Relaxed structures: Fm-3m LiF(100) on R3m InSe(0001)

9 cells of LiF(100) on 5 of InSe(0001), with [001] along [1-210]; the film is strained by +1.4% and −2.4% in the plane and +0.6% along its normal. The learned potential PET-MAD placed the film on the substrate, for up to three pairs of terminations. DFT then relaxed up to 6 Å on each side of the interface, with the rest of the substrate held and the rest of the film rigid, and the same atoms of each slab alone.

The strained slab of Fm-3m LiF(100) alone (81 F and 81 Li atoms), relaxed in r2SCAN+rVV10:
162
Lattice="4.022 0 0 -2.011 17.4158 0 0 0 30.24" pbc="T T F"
F -0.006 0.822 7.11
F 2.004 2.757 7.111
F -0.006 4.692 7.111
F 2.005 6.627 7.111
F -0.006 8.562 7.111
F 2.005 10.497 7.111
F -0.006 12.432 7.111
F 2.005 14.367 7.11
F -0.006 16.303 7.11
Li 2.005 0.822 7.169
Li -0.005 2.756 7.169
Li 2.006 4.691 7.17
Li -0.007 6.627 7.17
Li 2.005 8.562 7.17
Li -0.004 10.497 7.17
Li 2.007 12.432 7.17
Li -0.004 14.367 7.169
Li 2.007 16.302 7.17
Li -0.008 0.822 9.12
F 2.004 0.822 9.132
F -0.007 2.757 9.132
Li 2.004 2.757 9.12
Li -0.006 4.692 9.12
F 2.004 4.692 9.132
F -0.006 6.627 9.132
Li 2.003 6.628 9.12
Li -0.007 8.562 9.121
F 2.005 8.562 9.133
F -0.007 10.498 9.132
Li 2.005 10.497 9.12
Li -0.006 12.433 9.121
F 2.005 12.433 9.132
F -0.007 14.368 9.132
Li 2.004 14.367 9.12
Li -0.007 16.302 9.119
F 2.004 16.303 9.131
F -0.008 0.822 11.128
Li 2.003 0.822 11.128
Li -0.008 2.757 11.129
F 2.003 2.757 11.128
F -0.008 4.692 11.128
Li 2.002 4.692 11.129
Li -0.009 6.627 11.129
F 2.004 6.628 11.128
F -0.008 8.563 11.128
Li 2.004 8.563 11.13
Li -0.007 10.498 11.129
F 2.004 10.498 11.128
F -0.007 12.433 11.128
Li 2.003 12.433 11.129
Li -0.011 14.368 11.129
F 2.004 14.368 11.128
F -0.008 16.303 11.128
Li 2.003 16.303 11.129
Li -0.009 0.823 13.127
F 2.002 0.823 13.127
F -0.009 2.758 13.127
Li 2.002 2.758 13.127
Li -0.009 4.693 13.127
F 2.002 4.693 13.127
F -0.009 6.628 13.127
Li 2.002 6.628 13.127
Li -0.009 8.563 13.127
F 2.002 8.563 13.127
F -0.009 10.498 13.127
Li 2.002 10.498 13.127
Li -0.009 12.433 13.127
F 2.002 12.433 13.127
F -0.009 14.369 13.127
Li 2.002 14.369 13.127
Li -0.009 16.304 13.127
F 2.002 16.304 13.127
F -0.009 0.823 15.123
Li 2.002 0.823 15.123
Li -0.009 2.758 15.123
F 2.002 2.758 15.123
F -0.009 4.693 15.123
Li 2.002 4.693 15.123
Li -0.009 6.628 15.123
F 2.002 6.628 15.123
F -0.009 8.563 15.123
Li 2.002 8.563 15.123
Li -0.009 10.498 15.123
F 2.002 10.498 15.123
F -0.009 12.433 15.123
Li 2.002 12.433 15.123
Li -0.009 14.369 15.123
F 2.002 14.369 15.123
F -0.009 16.304 15.123
Li 2.002 16.304 15.123
Li -0.009 0.823 17.118
F 2.002 0.823 17.118
F -0.009 2.758 17.118
Li 2.002 2.758 17.118
Li -0.009 4.693 17.118
F 2.002 4.693 17.118
F -0.009 6.628 17.118
Li 2.002 6.628 17.118
Li -0.009 8.563 17.118
F 2.002 8.563 17.118
F -0.009 10.498 17.118
Li 2.002 10.498 17.118
Li -0.009 12.433 17.118
F 2.002 12.433 17.118
F -0.009 14.369 17.118
Li 2.002 14.369 17.118
Li -0.009 16.304 17.118
F 2.002 16.304 17.118
F -0.009 0.823 19.114
Li 2.002 0.823 19.114
Li -0.009 2.758 19.114
F 2.002 2.758 19.114
F -0.009 4.693 19.114
Li 2.002 4.693 19.114
Li -0.009 6.628 19.114
F 2.002 6.628 19.114
F -0.009 8.563 19.114
Li 2.002 8.563 19.114
Li -0.009 10.498 19.114
F 2.002 10.498 19.114
F -0.009 12.433 19.114
Li 2.002 12.433 19.114
Li -0.009 14.369 19.114
F 2.002 14.369 19.114
F -0.009 16.304 19.114
Li 2.002 16.304 19.114
Li -0.002 0.823 21.122
F 2.003 0.823 21.112
F -0.007 2.758 21.112
Li 2.009 2.758 21.122
Li -0.002 4.693 21.122
F 2.003 4.693 21.112
F -0.008 6.628 21.112
Li 2.009 6.628 21.122
Li -0.002 8.563 21.122
F 2.003 8.563 21.112
F -0.007 10.498 21.112
Li 2.009 10.498 21.122
Li -0.002 12.433 21.122
F 2.003 12.434 21.112
F -0.008 14.369 21.112
Li 2.009 14.368 21.122
Li -0.002 16.303 21.122
F 2.003 16.304 21.112
F -0.006 0.824 23.147
Li 2.006 0.821 23.065
Li -0.005 2.756 23.065
F 2.005 2.759 23.147
F -0.006 4.694 23.147
Li 2.006 4.691 23.065
Li -0.005 6.626 23.065
F 2.005 6.629 23.147
F -0.006 8.564 23.147
Li 2.006 8.561 23.065
Li -0.005 10.496 23.065
F 2.005 10.499 23.147
F -0.006 12.434 23.147
Li 2.006 12.431 23.065
Li -0.005 14.366 23.065
F 2.005 14.369 23.147
F -0.006 16.304 23.147
Li 2.006 16.302 23.065
